Relaxed surfaces of Ba5BeB2N6 (P4/mmm)

Miller indices refer to the conventional cell with roughly a = 8.2 Å, c = 8.1 Å. A slab's termination, or an adsorbate's site, needn't be the most stable one. Unless it was free, the lattice is the bulk crystal's, which may come from another functional.

A (100) slab (8 B, 20 Ba, 4 Be and 24 N atoms), relaxed in r2SCAN+rVV10 with the first 19 atoms held:
56
Lattice="8.0844 0 0 0 8.2203 0 0 0 30.7272" pbc="T T F"
Ba 1.954 2.024 12.521
Ba 6.13 2.024 12.521
Ba 1.954 6.196 12.521
Ba 6.13 6.196 12.521
N 0 0 13.093
Be 0 0 14.607
B 4.042 0 14.607
N 4.042 1.354 14.607
B 0 4.11 14.607
N 1.348 4.11 14.607
Ba 4.042 4.11 14.607
N 6.736 4.11 14.607
N 4.042 6.867 14.607
N 0 0 16.12
Ba 1.954 2.024 16.693
Ba 6.13 2.024 16.693
Ba 1.954 6.196 16.693
Ba 6.13 6.196 16.693
N 4.042 4.11 17.363
N 0 0 7.976
Ba 1.899 1.968 8.47
Ba 6.186 1.968 8.47
Ba 1.899 6.252 8.47
Ba 6.186 6.252 8.47
N 4.042 4.11 9.061
N 0 2.6 10.243
N 0 5.62 10.243
N 2.7 0 10.34
N 5.384 0 10.34
Be 0 4.11 10.288
B 4.042 0 10.355
B 4.042 4.11 10.415
Ba 0 0 10.527
N 4.042 4.11 11.78
N 2.697 0 18.538
N 5.387 0 18.538
N 0 2.595 18.482
N 0 5.625 18.482
B 4.042 0 18.553
Be 0 4.11 18.556
B 4.042 4.11 18.725
Ba 0 0 18.819
N 4.042 4.11 20.073
Ba 2.026 2.084 20.761
Ba 6.058 2.084 20.761
Ba 2.026 6.136 20.761
Ba 6.058 6.136 20.761
N 0 0 21.473
B 4.042 0 22.44
N 4.042 1.35 22.379
B 0 4.11 22.448
N 1.349 4.11 22.383
N 6.735 4.11 22.383
N 4.042 6.87 22.379
Be 0 0 22.918
Ba 4.042 4.11 23.139

A (101) slab (8 B, 20 Ba, 4 Be and 24 N atoms), relaxed in r2SCAN+rVV10 with the first 20 atoms held:
56
Lattice="8.2203 0 0 0 11.5295 0 0 0 27.3279" pbc="T T F"
N 4.11 3.684 11.769
N 4.11 7.538 11.757
N 0 9.445 11.765
N 0 1.659 11.869
Ba 2.024 2.621 13.664
Ba 6.196 2.621 13.664
B 0 5.573 13.69
N 1.354 5.573 13.69
Ba 4.11 5.573 13.69
N 6.867 5.573 13.69
Ba 2.024 8.524 13.715
Ba 6.196 8.524 13.715
Ba 0 11.337 13.69
N 2.597 11.337 13.69
Be 4.11 11.337 13.69
N 5.624 11.337 13.69
N 0 9.486 15.51
N 0 1.701 15.614
N 4.11 3.607 15.622
N 4.11 7.462 15.61
Ba 0.301 5.922 7.817
Be 4.27 5.581 8.039
Ba 3.853 11.196 8.036
B 7.95 0 8.092
N 5.813 5.79 8.143
N 6.581 11.447 8.079
N 1.077 0.1 8.18
N 2.791 5.167 8.184
Ba 6.057 2.953 8.331
Ba 1.956 2.732 8.37
Ba 6.203 8.471 8.49
N 8.154 3.791 9.637
N 4.037 1.734 9.886
N 8.194 7.45 9.959
N 4.228 9.545 9.96
Ba 2.219 5.751 10.729
B 4.061 2.705 10.843
Be 8.209 2.746 10.791
Ba 6.361 5.563 10.882
B 0.017 8.449 10.865
B 4.143 8.543 10.867
Ba 1.926 11.261 10.932
Ba 6.13 11.486 10.98
B 4.174 2.495 16.383
B 8.136 2.811 16.37
Be 0.195 8.379 16.531
B 3.913 8.432 16.524
Ba 2.114 11.501 16.467
Ba 1.982 5.291 16.57
Ba 6.01 11.184 16.591
Ba 6.421 5.761 16.738
N 4.195 1.347 17.049
N 8.094 3.963 17.027
N 3.685 9.394 17.433
N 0.5 7.294 17.566
Ba 1.967 8.431 19.015
